Relaxed structures: Pm-3m NiAl(110) on Pnnm OsAs2(001)

9 cells of NiAl(110) on 3 of OsAs2(001), with [001] along [110]; the film is strained by +1.1% and −4.3% in the plane and +1.9% along its normal. The learned potential PET-MAD placed the film on the substrate, for up to three pairs of terminations. DFT then relaxed up to 6 Å on each side of the interface, with the rest of the substrate held and the rest of the film rigid, and the same atoms of each slab alone.

The interface (54 Al, 90 As, 54 Ni and 45 Os atoms), relaxed in r2SCAN+rVV10:
243
Lattice="5.4111 6.1967 0 -10.8221 6.1967 0 0 0 48" pbc="T T F"
As 0.907 2.188 7.166
As -6.312 3.999 7.18
As -0.901 3.999 7.18
As -4.504 8.384 7.166
As 0.907 8.384 7.166
As -6.312 10.196 7.18
Os 0.001 0 7.327
Os -5.41 6.197 7.327
Os 0.001 6.197 7.327
As -9.034 5.362 8.617
As -3.623 5.362 8.617
As 1.788 5.362 8.617
As -7.196 7.033 8.622
As -1.785 7.033 8.622
As 3.626 7.033 8.622
Os -2.706 3.098 8.679
Os 2.705 3.098 8.679
Os -2.706 9.294 8.679
Os -0.001 0 10.204
As 0.922 2.268 10.191
As -6.334 3.93 10.194
As -0.923 3.93 10.194
Os -5.412 6.197 10.204
Os -0.001 6.197 10.204
As -4.489 8.465 10.191
As 0.922 8.465 10.191
As -6.334 10.127 10.194
Os -2.705 3.098 11.703
Os 2.706 3.098 11.703
As -9.048 5.372 11.707
As -3.637 5.372 11.707
As 1.774 5.372 11.707
As -7.182 7.022 11.708
As -1.771 7.022 11.708
As 3.64 7.022 11.708
Os -2.705 9.294 11.703
Os 0 0 13.236
As 0.923 2.269 13.236
As -6.334 3.927 13.236
As -0.923 3.927 13.236
Os -5.411 6.197 13.236
Os 0 6.197 13.236
As -4.488 8.466 13.236
As 0.923 8.466 13.236
As -6.334 10.124 13.236
Os -2.706 3.098 14.749
Os 2.706 3.098 14.749
As -9.04 5.368 14.749
As -3.629 5.368 14.749
As 1.782 5.368 14.749
As -7.193 7.026 14.749
As -1.782 7.026 14.749
As 3.629 7.026 14.749
Os -2.706 9.295 14.749
Os 0 0 16.263
As 0.923 2.269 16.263
As -6.334 3.927 16.263
As -0.923 3.927 16.263
Os -5.411 6.197 16.263
Os 0 6.197 16.263
As -4.488 8.466 16.263
As 0.923 8.466 16.263
As -6.334 10.124 16.263
Os -2.706 3.098 17.777
Os 2.706 3.098 17.777
As -9.04 5.368 17.777
As -3.629 5.368 17.777
As 1.782 5.368 17.777
As -7.193 7.026 17.777
As -1.782 7.026 17.777
As 3.629 7.026 17.777
Os -2.706 9.295 17.777
Os 0 0 19.291
As 0.923 2.269 19.291
As -6.334 3.927 19.291
As -0.923 3.927 19.291
Os -5.411 6.197 19.291
Os 0 6.197 19.291
As -4.488 8.466 19.291
As 0.923 8.466 19.291
As -6.334 10.124 19.291
Os -2.706 3.098 20.804
Os 2.706 3.098 20.804
As -9.04 5.368 20.804
As -3.629 5.368 20.804
As 1.782 5.368 20.804
As -7.193 7.026 20.804
As -1.782 7.026 20.804
As 3.629 7.026 20.804
Os -2.706 9.295 20.804
Os 0 0 22.318
As 0.923 2.269 22.318
As -6.334 3.927 22.318
As -0.923 3.927 22.318
Os -5.411 6.197 22.318
Os 0 6.197 22.318
As -4.488 8.466 22.318
As 0.923 8.466 22.318
As -6.334 10.124 22.318
Os -2.701 3.1 23.824
Os 2.706 3.098 23.836
As -9.048 5.369 23.848
As -3.63 5.371 23.837
As 1.787 5.373 23.844
As -7.198 7.021 23.844
As -1.781 7.023 23.837
As 3.637 7.025 23.849
Os -2.71 9.293 23.824
As 0.93 2.268 25.344
As -6.339 3.924 25.321
As -0.891 3.925 25.332
Os -5.42 6.196 25.349
Os 0.009 6.198 25.349
As -4.521 8.469 25.332
As 0.928 8.47 25.321
As -6.341 10.125 25.344
Os 0 0 25.369
Os -2.675 3.116 26.763
Os 2.705 3.098 26.835
Os -2.736 9.277 26.762
As -9.064 5.36 26.935
As -3.649 5.361 26.89
As 1.757 5.394 26.948
As -7.168 6.999 26.948
As -1.763 7.033 26.889
As 3.653 7.033 26.935
As -6.434 3.889 28.32
As 1.022 8.504 28.319
As 1.05 2.238 28.439
Os -5.416 6.089 28.412
Os 5.41 6.195 28.4
Os 0.005 6.304 28.41
As -6.461 10.153 28.437
As -1.095 4.017 28.465
As -4.316 8.377 28.464
Al -2.712 6.193 30.231
Al -1.472 1.316 30.336
Al 2.018 5.53 30.304
Al -7.439 6.854 30.303
Al -3.948 11.067 30.336
Ni 2.701 3.094 30.39
Al -4.491 4.172 30.38
Al -0.929 8.212 30.378
Ni -6.912 4.483 30.527
Ni 4.359 5.097 30.513
Ni -9.779 7.287 30.514
Ni 1.493 7.902 30.525
Al 0.295 3.444 30.584
Ni -2.087 3.766 30.606
Ni -3.334 8.618 30.608
Al -5.715 8.938 30.582
Ni -0.355 5.803 30.718
Ni -5.07 6.58 30.723
Ni -8.392 5.854 32.447
Ni 2.972 6.529 32.447
Ni -0.005 9.29 32.446
Ni -0.615 2.367 32.526
Al 3.586 4.125 32.533
Ni 1.196 4.494 32.55
Ni -3.577 5.159 32.468
Al 5.406 6.192 32.495
Ni -1.845 7.225 32.466
Ni -6.618 7.89 32.55
Al -9.007 8.259 32.534
Ni -4.806 10.016 32.526
Al -3.023 2.726 32.559
Al -1.223 4.79 32.649
Al -6.002 5.486 32.599
Al 0.581 6.897 32.596
Al -4.198 7.594 32.65
Al -2.398 9.657 32.56
Ni 0.884 1.034 34.583
Al -1.514 1.354 34.574
Ni 2.7 3.094 34.551
Al 0.295 3.431 34.596
Ni -2.118 3.765 34.621
Al -4.516 4.123 34.566
Ni -6.921 4.465 34.611
Al 2.107 5.509 34.588
Ni -0.307 5.852 34.646
Al -2.711 6.192 34.588
Ni -5.114 6.533 34.647
Al -7.529 6.875 34.588
Ni 1.499 7.918 34.61
Al -0.906 8.261 34.565
Ni -3.304 8.62 34.622
Al -5.716 8.954 34.596
Al -3.908 11.03 34.574
Ni -6.306 11.35 34.582
Al 1.798 2.061 36.645
Al -3.011 2.749 36.645
Al 3.602 4.126 36.645
Al -1.208 4.815 36.645
Al -6.018 5.503 36.645
Al 5.406 6.192 36.645
Al 0.596 6.88 36.645
Al -4.214 7.569 36.645
Al -2.41 9.634 36.645
Ni -0.606 2.405 36.655
Ni 1.197 4.471 36.655
Ni -3.612 5.159 36.655
Ni -8.422 5.848 36.655
Ni 3.001 6.536 36.655
Ni -1.809 7.225 36.655
Ni -6.619 7.913 36.655
Ni -0.005 9.29 36.655
Ni -4.815 9.979 36.655
Ni 0.897 1.028 38.661
Al -1.508 1.372 38.709
Ni 2.701 3.093 38.661
Al 0.296 3.438 38.709
Ni -2.109 3.782 38.661
Al -4.514 4.126 38.709
Ni -6.919 4.47 38.661
Ni 4.504 5.159 38.661
Al 2.099 5.503 38.709
Ni -0.305 5.847 38.661
Al -2.711 6.192 38.709
Ni -5.115 6.536 38.661
Al -7.521 6.88 38.709
Ni 1.498 7.913 38.661
Al -0.907 8.257 38.709
Ni -3.311 8.601 38.661
Al -5.717 8.946 38.709
Al -3.913 11.011 38.709
Ni -0.605 2.404 40.673
Ni 1.199 4.47 40.673
Ni -3.611 5.158 40.673
Ni -8.421 5.847 40.673
Ni 3.003 6.535 40.673
Ni -1.807 7.224 40.673
Ni -6.617 7.912 40.673
Ni -0.003 9.289 40.673
Ni -4.813 9.978 40.673
Al 1.8 2.062 40.816
Al -3.009 2.751 40.816
Al 3.604 4.128 40.816
Al -1.206 4.816 40.816
Al -6.016 5.505 40.816
Al 5.408 6.193 40.816
Al 0.598 6.882 40.816
Al -4.212 7.571 40.816
Al -2.408 9.636 40.816

The strained slab of Pm-3m NiAl(110) alone (54 Al and 54 Ni atoms), relaxed in r2SCAN+rVV10:
108
Lattice="5.4111 6.1967 0 -10.8221 6.1967 0 0 0 24" pbc="T T F"
Al -1.511 1.372 6.756
Al 0.293 3.437 6.756
Al -4.517 4.126 6.756
Al 2.097 5.503 6.756
Al -2.713 6.191 6.756
Al -7.523 6.88 6.756
Al -0.909 8.257 6.756
Al -5.719 8.945 6.756
Al -3.916 11.011 6.756
Ni 0.894 1.027 6.962
Ni 2.698 3.093 6.962
Ni -2.112 3.781 6.962
Ni -6.922 4.47 6.962
Ni 4.502 5.158 6.962
Ni -0.308 5.847 6.962
Ni -5.118 6.535 6.962
Ni 1.496 7.912 6.962
Ni -3.314 8.601 6.962
Al 1.796 2.06 8.92
Ni -0.609 2.404 8.918
Al -3.014 2.748 8.92
Al 3.6 4.126 8.92
Ni 1.195 4.47 8.918
Al -1.21 4.814 8.92
Ni -3.615 5.158 8.918
Al -6.02 5.503 8.92
Ni -8.425 5.847 8.918
Al 5.404 6.191 8.92
Ni 2.999 6.536 8.918
Al 0.594 6.88 8.92
Ni -1.811 7.224 8.918
Al -4.216 7.568 8.92
Ni -6.621 7.912 8.918
Ni -0.008 9.29 8.918
Al -2.413 9.634 8.92
Ni -4.817 9.978 8.918
Ni 0.895 1.027 10.958
Al -1.51 1.371 10.972
Ni 2.698 3.093 10.958
Al 0.293 3.437 10.972
Ni -2.111 3.781 10.958
Al -4.516 4.125 10.972
Ni -6.921 4.47 10.958
Ni 4.502 5.158 10.958
Al 2.097 5.502 10.972
Ni -0.308 5.847 10.958
Al -2.713 6.191 10.972
Ni -5.118 6.535 10.958
Al -7.522 6.879 10.972
Ni 1.496 7.912 10.958
Al -0.909 8.256 10.972
Ni -3.314 8.601 10.958
Al -5.719 8.945 10.972
Al -3.915 11.01 10.972
Al 1.797 2.059 13.02
Ni -0.608 2.404 13.03
Al -3.013 2.748 13.02
Al 3.601 4.125 13.02
Ni 1.196 4.469 13.03
Al -1.209 4.813 13.02
Ni -3.614 5.158 13.03
Al -6.019 5.502 13.02
Ni -8.424 5.846 13.03
Al 5.404 6.19 13.02
Ni 3 6.535 13.03
Al 0.595 6.879 13.02
Ni -1.81 7.223 13.03
Al -4.215 7.567 13.02
Ni -6.62 7.912 13.03
Ni -0.006 9.289 13.03
Al -2.412 9.633 13.02
Ni -4.816 9.977 13.03
Ni 0.896 1.026 15.036
Ni 2.699 3.092 15.036
Ni -2.111 3.78 15.036
Ni -6.92 4.469 15.036
Ni 4.503 5.157 15.036
Ni -0.307 5.846 15.036
Ni -5.117 6.534 15.036
Ni 1.497 7.911 15.036
Ni -3.313 8.6 15.036
Al -1.51 1.371 15.084
Al 0.294 3.436 15.084
Al -4.516 4.125 15.084
Al 2.098 5.502 15.084
Al -2.712 6.19 15.084
Al -7.522 6.879 15.084
Al -0.908 8.256 15.084
Al -5.718 8.944 15.084
Al -3.915 11.01 15.084
Ni -0.606 2.402 17.048
Ni 1.197 4.468 17.048
Ni -3.612 5.157 17.048
Ni -8.422 5.845 17.048
Ni 3.001 6.534 17.048
Ni -1.809 7.222 17.048
Ni -6.618 7.911 17.048
Ni -0.005 9.288 17.048
Ni -4.815 9.976 17.048
Al 1.799 2.061 17.191
Al -3.011 2.749 17.191
Al 3.603 4.126 17.191
Al -1.207 4.815 17.191
Al -6.017 5.503 17.191
Al 5.406 6.192 17.191
Al 0.596 6.88 17.191
Al -4.213 7.569 17.191
Al -2.41 9.634 17.191
